Relaxed structures from a DFT study of one N2 molecule in hydrogenated amorphous carbon (a-C:H) with 36% H (modelled as C96H54)

They can include metastable forms, forms that only their symmetry keeps from distorting, and reference structures, such as a clean host or a free molecule. Many lattices were held, and may come from another functional. Learned potentials proposed many of the starting structures, and made any amorphous part.

A cell of the film with one added N2 (96 C, 54 H and 2 N atoms), relaxed in r2SCAN+rVV10:
152
Lattice="10.3738 -0.4074 0.0227 -0.4017 10.5563 0.1752 0.0237 0.1785 10.1646" pbc="T T T"
C 5.78 2.345 0.221
C 5.977 4.846 0.215
C 5.14 7.237 0.17
C 3.751 9.336 0.319
H 1.274 9.382 0.322
C 4.991 3.709 0.364
C 4.988 1.057 0.636
C 3.415 1.416 0.561
H 9.636 5.974 0.61
H 6.672 2.43 0.848
C 6.172 6.231 0.794
H 7.215 8.923 0.825
C 0.778 2.222 0.858
H 10.148 2.243 0.934
C 8.704 6.428 0.947
H 2.089 6.392 0.968
H 2.855 0.628 1.073
C 3.16 6.273 1.114
C 4.555 8.342 1.145
H 3.035 9.7 1.052
C 3.084 2.667 1.261
H 1.227 7.984 1.321
H 0.731 1.269 1.415
C 1.836 3.088 1.457
C 4.105 3.679 1.546
H 1.099 5.11 1.909
C 6.938 8.935 1.882
C 5.428 0.317 1.977
C 3.316 4.941 1.974
C 5.455 9.297 2.045
H 7.424 1.153 2.105
C 3.7 7.415 2.08
C 1.861 4.395 2.233
C 8.577 6.964 2.167
C 6.16 6.455 2.338
C 1.395 8.321 2.329
H 4.748 3.356 2.373
H 9.989 9.095 2.403
H 7.6 9.666 2.354
H 4.548 0.291 2.633
C 7.234 7.569 2.582
C 6.564 0.962 2.76
H 6.558 5.553 2.828
H 9.487 4.379 2.911
C 2.577 8.069 2.909
C 4.705 6.71 3.042
C 0.14 8.769 3.008
C 9.729 7.064 3.063
H 5.238 9.017 3.079
C 3.982 5.328 3.328
H 8.375 2.848 3.433
H 6.92 0.185 3.452
H 4.834 4.672 3.534
N 2.532 0.82 3.664
C 6.4 2.135 3.677
C 1.823 4.191 3.747
H 7.283 7.787 3.658
C -0.116 6.515 3.801
H 2.186 3.175 3.882
C 9.798 4.72 3.906
C 7.452 2.889 4
H 0.072 3.172 4.288
H 4.521 3.005 4.356
C 2.947 4.965 4.399
H 0.762 6.756 4.4
C 4.882 7.356 4.383
C 2.682 8.361 4.353
C 0.313 9.277 4.427
C 0.474 4.186 4.465
H 8.908 4.679 4.523
H 0.12 10.35 4.505
N 2.335 1.364 4.619
C 5.309 2.322 4.689
H 4.803 1.381 4.906
H 5.806 7.133 4.918
C 1.636 8.946 5.038
C 3.891 7.986 5.052
H 9.905 8.409 5.068
C 7.385 3.467 5.391
H 9.059 2.16 5.508
H 7.355 4.563 5.452
H 5.574 10.344 5.6
C 3.088 4.717 5.731
H 5.054 5.503 5.779
H 8.751 6.664 5.757
C 6.077 2.859 5.926
C 0.646 4.239 5.966
C 6.712 0.26 6.066
H 3.635 10.4 6.078
C 8.571 2.847 6.209
H 7.757 9.234 6.208
C 1.802 9.418 6.389
H 3.794 2.057 6.54
C 1.91 4.23 6.53
C 4.391 4.976 6.47
C 4.029 8.353 6.515
H 9.676 0.704 6.605
C 7.461 10.219 6.568
C 6.517 1.584 6.746
C 8.515 6.245 6.731
H 5.095 8.583 6.677
C 9.741 3.734 6.82
C 3.241 9.641 6.771
C 5.18 3.678 6.935
H -0.247 9.52 6.893
C 8.773 0.526 7.215
C 0.767 9.761 7.192
H 2.465 1.199 7.301
C 7.942 1.877 7.277
C 9.107 5.037 7.304
C 4.311 2.503 7.384
H 7.041 7.659 7.508
C 4.067 5.91 7.623
C 7.617 6.746 7.614
C 3.704 7.321 7.58
C 5.478 1.599 7.922
C 2.083 3.646 7.901
H 9.809 1.976 7.992
C 2.648 0.652 8.224
C 10.002 3.016 8.169
C 3.362 10.164 8.181
C 5.715 3.905 8.37
C 9.301 -0.068 8.547
C 5.003 0.311 8.5
C 3.358 3.008 8.485
C 0.998 3.249 8.603
C 8.635 4.875 8.56
H 8.954 9.398 8.583
C 1.019 10.348 8.559
C 7.742 2.399 8.711
C 3.374 7.708 8.841
C 6.235 2.565 8.904
C 4.024 5.49 8.91
C 7.588 5.909 8.87
C 0.366 0.665 9.104
C 8.822 3.487 9.071
C 6.435 4.993 9.101
C 4.351 4.054 9.159
C 3.004 9.067 9.241
H 8.547 0.037 9.334
C 2.746 1.773 9.305
H 0.917 8.286 9.315
H 8.011 1.589 9.392
C 1.184 2.072 9.532
H 5.627 7.888 9.462
C 1.473 9.218 9.475
C 5.001 0.124 9.823
C 3.841 6.659 9.867
H 7.539 7.78 9.881
H 0.257 0.217 10.098
H 9.024 3.459 10.145
C 7.574 6.735 10.201

A cell of the film with one added N2 (96 C, 54 H and 2 N atoms), relaxed in r2SCAN+rVV10:
152
Lattice="10.3738 -0.4074 0.0227 -0.4017 10.5563 0.1752 0.0237 0.1785 10.1646" pbc="T T T"
C 5.766 2.327 0.235
C 5.97 4.826 0.241
C 5.152 7.221 0.179
H 1.252 9.326 0.319
C 3.744 9.315 0.323
C 4.979 3.691 0.379
C 4.97 1.04 0.649
C 3.397 1.397 0.579
H 9.648 5.98 0.688
C 6.173 6.211 0.823
C 0.76 2.203 0.862
H 10.129 2.22 0.934
H 6.656 2.41 0.864
H 7.212 8.915 0.863
H 2.103 6.367 0.95
C 8.708 6.423 1.019
H 2.841 0.605 1.093
C 3.17 6.253 1.111
C 4.557 8.326 1.149
H 3.023 9.674 1.055
C 3.064 2.65 1.276
H 1.242 7.847 1.301
H 0.712 1.252 1.421
C 1.816 3.076 1.464
C 4.087 3.658 1.557
H 1.085 5.112 1.887
C 6.923 8.928 1.917
C 5.406 0.309 1.994
C 3.306 4.924 1.977
H 7.408 1.137 2.112
C 3.706 7.394 2.076
C 5.438 9.288 2.063
C 1.84 4.395 2.227
C 8.57 6.98 2.23
H 10.017 9.048 2.236
C 1.408 8.268 2.277
H 4.727 3.333 2.384
C 6.152 6.439 2.364
H 7.582 9.657 2.397
C 7.213 7.563 2.622
H 4.523 0.291 2.655
C 6.548 0.957 2.771
H 6.555 5.541 2.858
C 2.592 8.072 2.878
C 0.172 8.798 2.917
H 9.452 4.495 2.978
C 4.699 6.688 3.05
C 9.723 7.136 3.134
H 5.208 9.005 3.093
C 3.971 5.307 3.332
H 8.37 2.869 3.44
H 6.901 0.183 3.469
H 4.823 4.651 3.538
H 1.178 0.027 3.634
C 6.396 2.134 3.686
C 1.792 4.205 3.747
H 7.241 7.782 3.698
H 2.14 3.176 3.84
C -0.126 6.601 3.896
C 7.447 2.894 4.01
C 9.783 4.803 3.976
C 0.501 9.584 4.164
H 0.014 3.241 4.308
C 2.701 8.406 4.314
H 4.52 3.004 4.361
C 2.938 4.945 4.404
C 4.862 7.326 4.393
C 0.456 4.238 4.49
H 0.757 6.844 4.485
H 8.903 4.741 4.607
C 5.302 2.316 4.695
H 9.987 9.312 4.815
H 4.777 1.38 4.894
N 2.288 1.52 4.86
H 5.776 7.093 4.94
C 3.872 7.971 5.046
C 1.666 9.055 4.955
C 7.377 3.459 5.407
N 1.353 1.582 5.467
H 9.057 2.156 5.525
H 7.341 4.555 5.478
H 5.554 10.339 5.608
C 3.082 4.702 5.739
H 5.054 5.477 5.781
H 8.779 6.703 5.827
C 6.068 2.845 5.937
C 0.638 4.268 5.991
C 6.693 0.247 6.077
H 3.623 10.392 6.083
C 8.564 2.84 6.225
H 7.727 9.211 6.229
C 1.783 9.429 6.354
C 4.389 4.957 6.475
C 4.007 8.34 6.51
H 9.648 0.679 6.615
H 3.8 2.038 6.553
C 1.901 4.245 6.554
C 7.437 10.199 6.585
H 5.073 8.575 6.666
C 6.506 1.571 6.757
C 9.731 3.734 6.84
C 8.527 6.257 6.784
C 3.221 9.629 6.77
C 5.175 3.663 6.948
H -0.266 9.539 6.851
C 8.753 0.505 7.229
C 0.752 9.74 7.172
H 2.469 1.186 7.334
C 7.931 1.861 7.29
C 9.102 5.031 7.338
C 4.306 2.489 7.4
C 4.069 5.894 7.624
C 3.701 7.305 7.58
H 7.065 7.67 7.585
C 7.631 6.748 7.674
C 5.469 1.584 7.935
C 2.076 3.636 7.916
H 9.802 1.96 7.986
C 2.64 0.624 8.242
C 9.994 2.999 8.178
C 3.351 10.142 8.187
C 5.714 3.891 8.387
C 4.992 0.294 8.509
C 3.35 2.992 8.499
C 9.287 -0.092 8.557
C 0.99 3.226 8.61
C 8.633 4.856 8.594
H 8.94 9.374 8.587
C 1.008 10.314 8.556
C 7.733 2.377 8.726
C 3.381 7.69 8.844
C 6.227 2.547 8.92
C 4.031 5.476 8.913
C 7.596 5.892 8.917
C 0.356 0.636 9.105
C 8.816 3.462 9.089
C 6.436 4.977 9.129
C 4.348 4.04 9.171
C 3 9.044 9.244
C 2.733 1.75 9.321
H 0.919 8.244 9.291
H 8.539 0.01 9.35
H 8.001 1.564 9.403
C 1.173 2.048 9.537
H 5.649 7.866 9.474
C 1.464 9.18 9.467
C 4.988 0.107 9.832
C 3.856 6.643 9.869
H 7.55 7.755 9.935
H 0.254 0.188 10.1
H 9.021 3.425 10.161
C 7.582 6.71 10.256

A cell of the film with one added N2 (96 C, 54 H and 2 N atoms), relaxed in r2SCAN+rVV10:
152
Lattice="10.3738 -0.4074 0.0227 -0.4017 10.5563 0.1752 0.0237 0.1785 10.1646" pbc="T T T"
C 5.13 7.241 0.148
C 5.743 2.354 0.184
C 5.94 4.849 0.199
C 4.951 3.713 0.334
C 3.744 9.342 0.287
H 1.318 9.541 0.304
C 3.379 1.417 0.522
C 4.954 1.066 0.6
H 9.633 6.021 0.668
C 0.733 2.23 0.813
H 6.636 2.44 0.808
C 6.151 6.23 0.789
H 7.194 8.946 0.827
H 10.11 2.265 0.886
H 2.825 0.624 1.037
H 2.081 6.405 0.97
C 8.691 6.461 0.988
H 3.036 9.707 1.027
C 3.149 6.281 1.097
C 4.545 8.348 1.115
C 3.046 2.665 1.226
H 1.242 7.95 1.252
H 0.67 1.279 1.369
C 1.799 3.088 1.416
C 4.068 3.675 1.516
C 5.382 0.336 1.948
C 3.286 4.937 1.948
H 1.067 5.103 1.9
C 6.905 8.961 1.881
C 5.421 9.316 2.026
H 7.376 1.176 2.067
C 3.693 7.42 2.051
C 1.83 4.382 2.208
C 8.561 7.036 2.194
C 1.408 8.35 2.238
H 10.015 9.134 2.202
H 4.712 3.347 2.339
C 6.137 6.465 2.332
H 7.563 9.692 2.361
H 4.496 0.317 2.603
C 7.195 7.598 2.587
C 6.516 0.99 2.724
H 6.546 5.571 2.827
C 2.582 8.117 2.845
H 9.451 4.563 2.921
C 0.175 8.889 2.884
C 4.68 6.709 3.025
C 9.723 7.211 3.096
H 5.191 9.037 3.058
C 3.951 5.319 3.3
H 6.876 0.222 3.424
H 8.313 2.928 3.37
H 4.809 4.669 3.5
C 6.349 2.168 3.633
H 1.16 0.152 3.7
C 1.781 4.158 3.725
H 7.218 7.817 3.663
C -0.124 6.666 3.849
C 7.395 2.938 3.949
H 2.082 3.105 3.881
C 9.782 4.862 3.922
C 0.5 9.668 4.148
H -0.048 3.285 4.24
H 4.474 3.036 4.316
C 2.689 8.447 4.282
C 0.427 4.261 4.437
C 2.916 4.934 4.366
H 0.758 6.901 4.442
C 4.842 7.345 4.368
H 8.894 4.799 4.545
C 5.254 2.343 4.646
H 4.728 1.404 4.846
H 9.985 9.335 4.808
H 5.753 7.108 4.919
C 1.666 9.117 4.915
C 3.855 8 5.016
H 9.002 2.165 5.449
C 7.335 3.488 5.351
H 7.308 4.583 5.433
H 5.525 10.363 5.545
C 3.048 4.713 5.701
H 5.006 5.511 5.746
H 8.702 6.713 5.759
C 6.028 2.873 5.886
C 0.6 4.259 5.935
C 6.662 0.273 6.014
H 7.702 9.243 6.147
H 3.645 10.429 6.057
C 8.522 2.852 6.156
C 1.783 9.504 6.305
C 4.347 4.987 6.442
H 9.626 0.713 6.543
H 3.76 2.071 6.502
C 1.869 4.218 6.494
C 3.991 8.372 6.478
C 7.411 10.228 6.511
H 5.059 8.602 6.635
C 6.471 1.595 6.701
C 8.455 6.266 6.718
C 3.219 9.671 6.732
C 9.684 3.74 6.775
H -0.267 9.559 6.806
C 5.139 3.693 6.904
C 0.746 9.781 7.129
C 8.727 0.532 7.157
C 7.896 1.882 7.228
H 2.443 1.213 7.256
C 9.006 5.024 7.253
C 4.276 2.514 7.35
C 4.03 5.927 7.593
C 7.594 6.78 7.631
C 3.687 7.341 7.553
H 7.05 7.716 7.555
C 2.044 3.616 7.847
C 5.44 1.612 7.884
H 9.755 1.977 7.937
C 9.956 3.016 8.12
C 3.333 10.179 8.147
C 2.618 0.666 8.18
C 5.678 3.921 8.34
C 3.32 3.01 8.449
N 0.923 6.481 8.41
C 9.262 -0.068 8.482
C 4.972 0.324 8.466
C 0.955 3.222 8.543
C 8.553 4.854 8.512
H 8.927 9.4 8.507
C 0.991 10.36 8.51
C 7.7 2.394 8.669
C 3.357 7.729 8.817
C 6.196 2.575 8.866
C 3.982 5.502 8.882
C 7.558 5.918 8.87
C 0.323 0.667 9.05
C 8.776 3.48 9.031
C 4.31 4.064 9.127
C 6.394 5.01 9.084
C 2.978 9.086 9.215
H 8.507 0.021 9.269
H 7.962 1.575 9.342
C 2.708 1.775 9.268
N 0.993 5.842 9.323
H 5.625 7.88 9.438
H 0.848 8.392 9.431
C 1.141 2.068 9.49
C 1.459 9.29 9.479
C 4.983 0.133 9.788
C 3.82 6.671 9.844
H 7.523 7.774 9.9
H 0.2 0.211 10.039
H 8.983 3.463 10.104
C 7.561 6.729 10.221

A cell of the film with one added N2 (96 C, 54 H and 2 N atoms), relaxed in r2SCAN+rVV10:
152
Lattice="10.5787 -0.1327 0.0461 -0.1333 10.3757 0.0288 0.0463 0.0286 10.0844" pbc="T T T"
C 0.397 3.864 0.126
C 8.764 4.685 0.085
C 3.674 1.172 0.181
C 4.027 6.948 0.174
H 6.413 7.844 0.316
H 5.595 3.563 0.435
H 4.931 6.367 0.374
C 10.25 1.012 0.495
C 2.921 3.519 0.519
C 1.514 6.795 0.461
C 8.551 9.331 0.525
C 8.022 2.482 0.64
C 2.827 6.042 0.625
C 0.031 6.366 0.628
C 1.479 3.02 0.65
H 5.638 0.604 0.763
C 1.255 1.674 0.779
C 7.663 3.944 0.825
C 10.122 4.794 0.812
C 2.525 0.867 0.927
H 7.164 1.851 0.896
C 4.076 8.302 0.907
C 2.643 8.818 0.919
C 9.655 10.013 0.946
H 8.387 8.39 1.047
H 0.649 8.562 1.051
C 9.269 1.923 1.358
C 1.509 7.974 1.381
H 4.496 4.487 1.648
H 3.012 5.782 1.649
H 10.212 6.708 1.579
H 9.839 2.714 1.832
H 10.163 9.622 1.823
C 2.442 10.032 1.757
H 4.45 2.764 1.872
C 3.821 3.659 1.866
H 7.504 4.298 1.852
H 9.995 4.589 1.885
H 4.564 8.272 1.886
H 8.922 1.304 2.194
H 9.049 8.388 2.667
H 1.204 5.436 2.823
C 1.267 7.69 2.879
H 0.205 7.812 3.066
C 2.267 9.919 3.1
C 1.714 6.329 3.177
N 6.282 0.569 3.299
C 3.443 3.805 3.335
H 6.562 7.944 3.274
H 7.367 6.382 3.377
H 2.252 0.464 3.639
C 8.675 8.093 3.631
C 2.901 6.279 3.777
C 7.362 7.4 3.799
H 3.534 2.87 3.893
H 4.203 8.051 3.907
C 2.043 8.593 3.859
N 6.14 1.386 4.041
C 3.386 4.912 4.106
C 3.267 7.687 4.35
H 9.536 5.445 4.392
H 9.846 2.867 4.463
H 5.179 6.073 4.565
H 8.13 3.169 4.703
C 9.263 8.401 4.789
C 9.126 3.342 5.144
H 5.605 8.877 5.078
C 10.384 9.306 5.11
C 1.222 8.909 5.199
C 9.357 4.838 5.28
H 1.532 5.4 5.323
C 7.163 7.392 5.33
H 0.583 6.876 5.437
C 3.599 4.978 5.598
C 4.902 5.89 5.608
H 7.097 6.361 5.664
C 10.117 0.025 5.806
C 5.964 8.192 5.857
H 5.691 5.261 6.001
C 3.466 7.785 5.951
C 8.426 7.976 5.954
C 2.116 9.817 5.989
H 4.561 3.036 6.054
C 2.261 5.51 6.115
C 1.009 7.595 6.138
C 0.516 1.148 6.19
C 1.82 0.774 6.275
C 4.855 7.236 6.332
C 8.755 0.121 6.377
C 3.259 9.209 6.406
H 5.623 0.499 6.513
H 0.803 3.248 6.469
C 3.975 3.853 6.466
C 9.221 5.355 6.516
H 2.548 1.499 6.638
C 9.229 2.778 6.58
H 6.771 3.84 6.589
C 2.353 6.928 6.637
C 7.918 9.326 6.618
H 7.353 1.68 6.761
C 0.102 2.474 6.811
H 1.864 4.882 6.912
C 9.181 6.911 6.893
C 8.398 1.488 6.993
C 6.467 9.039 7.084
H 5.76 2.26 7.171
C -0.064 7.774 7.218
H 10.248 8.703 7.321
C 8.76 4.121 7.431
C 5.474 10.207 7.413
C 7.231 4.159 7.528
C 4.006 9.759 7.574
H 6.939 5.197 7.693
H 3.626 0.316 7.811
C 3.805 3.983 7.808
H 8.616 6.891 7.813
C 5.199 7.066 7.872
H 5.482 6.026 8.036
C 2.758 6.668 8.188
C 6.37 8.009 8.246
C 5.683 2.246 8.255
C 0.303 2.296 8.316
H 7.276 7.416 8.261
H 1.351 2.042 8.491
H 10.309 0.079 8.616
C 8.504 1.344 8.575
C 4.355 2.876 8.617
C 3.094 5.088 8.555
C 0.358 7.406 8.585
C 5.929 0.757 8.673
C 6.808 3.269 8.731
C 4.008 7.357 8.71
C 3.805 8.864 8.807
C 9.113 3.833 8.903
C 7.397 0.427 9.025
C 10.008 1.061 9.001
C 10.482 3.36 9.11
C 1.732 7.406 9.116
H 1.749 9.684 9.129
C 8.139 2.638 9.198
C 2.4 8.862 9.439
H 9.017 7.107 9.478
C 10.072 6.93 9.573
C 6.278 8.666 9.662
C 3.714 2.531 9.759
H 6.182 5.106 9.804
C 7.442 9.665 9.758
C 2.955 4.868 9.881
H 8.39 5.68 9.93
C 4.813 9.225 9.936
C 5.024 0.372 10.008
C 6.469 4.073 10.018

A cell of the film with one added N2 (96 C, 54 H and 2 N atoms), relaxed in r2SCAN+rVV10:
152
Lattice="10.5787 -0.1327 0.0461 -0.1333 10.3757 0.0288 0.0463 0.0286 10.0844" pbc="T T T"
C 0.439 3.849 0.119
C 8.795 4.658 0.125
C 3.719 1.162 0.187
C 4.055 6.936 0.175
H 6.441 7.824 0.326
H 4.962 6.359 0.372
C 10.299 0.993 0.482
C 2.963 3.508 0.515
H 5.656 3.464 0.499
C 1.545 6.778 0.462
C 8.595 9.309 0.523
C 1.525 2.999 0.622
C 2.859 6.027 0.622
C 0.065 6.343 0.629
C 1.302 1.654 0.746
C 8.069 2.445 0.664
H 5.676 0.585 0.783
C 10.168 4.77 0.827
C 2.569 0.854 0.926
H 7.219 1.807 0.927
C 7.707 3.902 0.869
C 4.101 8.287 0.911
C 2.667 8.804 0.919
C 9.703 9.993 0.932
H 8.441 8.367 1.046
H 0.674 8.54 1.057
C 9.328 1.898 1.359
C 1.538 7.958 1.384
H 4.559 4.482 1.598
H 3.047 5.763 1.643
H 10.241 6.692 1.575
H 9.893 2.704 1.805
H 4.515 2.759 1.848
H 10.215 9.606 1.808
C 2.481 10.017 1.759
C 3.893 3.658 1.853
H 7.557 4.244 1.901
H 10.063 4.568 1.904
H 4.581 8.252 1.894
H 9.005 1.286 2.209
H 9.092 8.391 2.673
H 1.289 5.431 2.789
C 1.312 7.673 2.884
H 0.249 7.775 3.081
C 2.333 9.898 3.105
C 1.783 6.318 3.167
C 3.585 3.827 3.332
H 6.594 7.997 3.281
H 7.359 6.415 3.354
N 0.898 2.212 3.64
C 8.71 8.094 3.633
H 2.374 0.434 3.659
N 0.967 3.307 3.837
C 2.964 6.281 3.777
C 7.383 7.426 3.794
H 3.712 2.9 3.894
H 4.244 8.061 3.923
C 2.085 8.581 3.863
C 3.481 4.928 4.099
H 9.348 2.792 4.381
H 9.393 5.396 4.38
C 3.309 7.686 4.36
H 5.239 6.084 4.581
C 9.294 8.392 4.794
H 7.801 3.256 5.017
H 5.635 8.895 5.099
C 10.414 9.294 5.119
C 8.887 3.332 5.204
C 1.253 8.899 5.203
C 9.246 4.807 5.285
H 1.595 5.391 5.303
C 7.189 7.4 5.325
H 0.618 6.856 5.432
C 3.665 4.98 5.596
C 4.954 5.899 5.621
H 7.121 6.365 5.645
C 10.138 0.01 5.817
C 5.995 8.197 5.868
H 5.747 5.279 6.021
C 3.5 7.783 5.958
C 8.453 7.968 5.956
C 2.137 9.809 6.005
H 4.625 3.034 6.058
C 2.315 5.499 6.102
C 1.041 7.576 6.136
C 0.525 1.136 6.2
C 1.831 0.764 6.295
C 4.889 7.24 6.343
C 8.779 0.106 6.392
H 0.776 3.254 6.435
C 3.285 9.205 6.419
H 5.66 0.49 6.526
C 4.033 3.85 6.465
C 9.213 5.337 6.524
C 9.191 2.761 6.6
C 2.39 6.916 6.636
C 7.948 9.311 6.631
H 2.559 1.493 6.652
H 6.741 3.903 6.672
H 7.356 1.632 6.801
C 0.088 2.473 6.786
H 1.916 4.863 6.891
C 9.206 6.896 6.891
C 8.405 1.462 7.025
C 6.5 9.03 7.098
H 5.817 2.253 7.192
C -0.034 7.75 7.216
H 10.282 8.681 7.322
C 5.507 10.199 7.427
C 8.763 4.113 7.468
C 7.242 4.175 7.601
C 4.036 9.754 7.585
H 3.658 0.312 7.824
C 3.85 3.973 7.806
H 6.982 5.212 7.817
H 8.644 6.886 7.814
C 5.229 7.061 7.879
H 5.506 6.019 8.04
C 2.79 6.656 8.186
C 5.722 2.233 8.274
C 0.316 2.299 8.296
H 7.306 7.403 8.27
C 6.401 7.997 8.257
H 1.368 2.051 8.449
H 10.346 0.074 8.6
C 8.532 1.323 8.595
C 4.395 2.866 8.618
C 3.131 5.076 8.55
C 0.388 7.38 8.583
C 5.964 0.743 8.691
C 4.037 7.349 8.713
C 6.836 3.251 8.777
C 3.833 8.855 8.814
C 9.135 3.82 8.929
C 7.429 0.408 9.045
C 10.041 1.051 8.995
C 10.507 3.353 9.108
C 1.761 7.391 9.116
H 1.774 9.671 9.13
C 8.171 2.616 9.224
C 2.426 8.849 9.441
H 9.046 7.051 9.466
C 10.103 6.892 9.567
C 6.309 8.647 9.674
C 3.757 2.52 9.761
C 7.476 9.643 9.77
C 2.991 4.855 9.875
H 6.169 5.044 9.892
C 4.843 9.212 9.946
C 5.062 0.358 10.023
H 8.412 5.654 9.99
C 6.499 4.018 10.08

A cell of the film with one added N2 (96 C, 54 H and 2 N atoms), relaxed in r2SCAN+rVV10:
152
Lattice="10.5787 -0.1327 0.0461 -0.1333 10.3757 0.0288 0.0463 0.0286 10.0844" pbc="T T T"
C 0.354 3.875 0.135
C 8.721 4.697 0.094
C 3.631 1.183 0.19
C 3.984 6.958 0.184
H 6.371 7.855 0.325
H 5.552 3.575 0.444
H 4.889 6.378 0.383
C 10.207 1.023 0.504
C 2.878 3.53 0.528
C 1.472 6.805 0.47
C 8.509 9.341 0.534
C 7.979 2.493 0.65
C 2.785 6.052 0.634
C -0.012 6.377 0.638
C 1.436 3.031 0.659
H 5.595 0.615 0.774
C 1.212 1.685 0.788
C 7.621 3.956 0.834
C 10.079 4.805 0.821
C 2.481 0.878 0.936
H 7.12 1.864 0.906
C 4.034 8.313 0.917
C 2.601 8.829 0.929
C 9.613 10.024 0.955
H 8.346 8.4 1.056
H 0.608 8.572 1.06
C 9.226 1.934 1.368
C 1.467 7.985 1.391
H 10.17 6.719 1.589
H 4.453 4.498 1.657
H 2.969 5.792 1.658
H 9.796 2.724 1.842
H 10.121 9.633 1.832
C 2.399 10.043 1.766
H 4.407 2.774 1.881
C 3.777 3.67 1.875
H 7.461 4.311 1.861
H 9.952 4.6 1.894
H 4.522 8.282 1.896
H 8.878 1.314 2.203
H 9.003 8.404 2.677
H 1.163 5.447 2.832
C 1.224 7.701 2.888
H 0.162 7.822 3.075
C 2.222 9.93 3.109
C 1.671 6.34 3.186
C 3.399 3.817 3.344
H 6.518 7.955 3.285
N 6.214 0.621 3.372
H 7.325 6.394 3.386
H 2.204 0.475 3.647
C 8.631 8.107 3.641
C 2.859 6.291 3.786
C 7.319 7.412 3.809
H 3.489 2.882 3.902
H 4.16 8.064 3.916
C 2 8.604 3.868
N 6.069 1.483 4.061
C 3.344 4.923 4.114
H 9.495 5.457 4.402
C 3.224 7.698 4.359
H 9.805 2.878 4.473
H 5.137 6.084 4.573
H 8.089 3.182 4.713
C 9.22 8.413 4.799
H 5.564 8.889 5.088
C 10.342 9.317 5.12
C 9.085 3.354 5.154
C 1.179 8.92 5.208
C 9.316 4.849 5.29
H 1.49 5.411 5.332
C 7.121 7.403 5.34
H 0.54 6.887 5.447
C 3.557 4.989 5.606
C 4.86 5.901 5.617
H 7.054 6.372 5.674
C 10.075 0.036 5.816
C 5.922 8.203 5.866
H 5.65 5.273 6.009
C 3.424 7.796 5.96
C 8.383 7.987 5.964
C 2.074 9.827 5.999
H 4.52 3.046 6.062
C 2.219 5.52 6.124
C 0.966 7.606 6.147
C 0.473 1.159 6.199
C 1.778 0.785 6.284
C 4.812 7.248 6.341
C 8.713 0.132 6.387
C 3.217 9.22 6.415
H 5.582 0.51 6.524
H 0.761 3.259 6.479
C 3.933 3.862 6.474
C 9.179 5.366 6.526
H 2.506 1.51 6.647
C 9.187 2.789 6.59
H 6.729 3.85 6.598
C 2.311 6.939 6.646
C 7.876 9.337 6.628
H 7.31 1.691 6.77
C 0.06 2.485 6.82
H 1.823 4.892 6.92
C 9.139 6.922 6.902
C 8.355 1.499 7.003
C 6.425 9.05 7.093
H 5.718 2.27 7.181
C 10.473 7.652 7.273
H 10.206 8.714 7.33
C 8.717 4.132 7.441
C 5.432 10.218 7.423
C 7.189 4.17 7.536
C 3.964 9.77 7.584
H 6.897 5.207 7.701
H 3.584 0.327 7.821
C 3.764 3.993 7.817
H 8.574 6.902 7.823
C 5.156 7.077 7.881
H 5.44 6.037 8.045
C 2.716 6.679 8.196
C 0.261 2.307 8.325
C 5.64 2.257 8.265
H 7.234 7.427 8.271
C 6.328 8.02 8.255
H 1.309 2.053 8.501
H 10.266 0.09 8.626
C 8.461 1.355 8.585
C 4.313 2.887 8.626
C 3.051 5.098 8.564
C 0.316 7.417 8.595
C 5.887 0.768 8.683
C 6.765 3.28 8.74
C 3.966 7.367 8.719
C 3.763 8.874 8.817
C 9.07 3.843 8.912
C 7.355 0.438 9.034
C 9.965 1.072 9.011
C 10.439 3.371 9.119
C 1.689 7.416 9.125
H 1.707 9.695 9.139
C 8.097 2.649 9.207
C 2.358 8.872 9.448
H 8.975 7.119 9.487
C 10.03 6.942 9.583
C 6.236 8.676 9.671
C 3.672 2.541 9.768
H 6.14 5.117 9.812
C 7.4 9.676 9.767
C 2.912 4.878 9.889
H 8.348 5.692 9.939
C 4.771 9.236 9.946
C 4.981 0.382 10.018
C 6.426 4.085 10.027
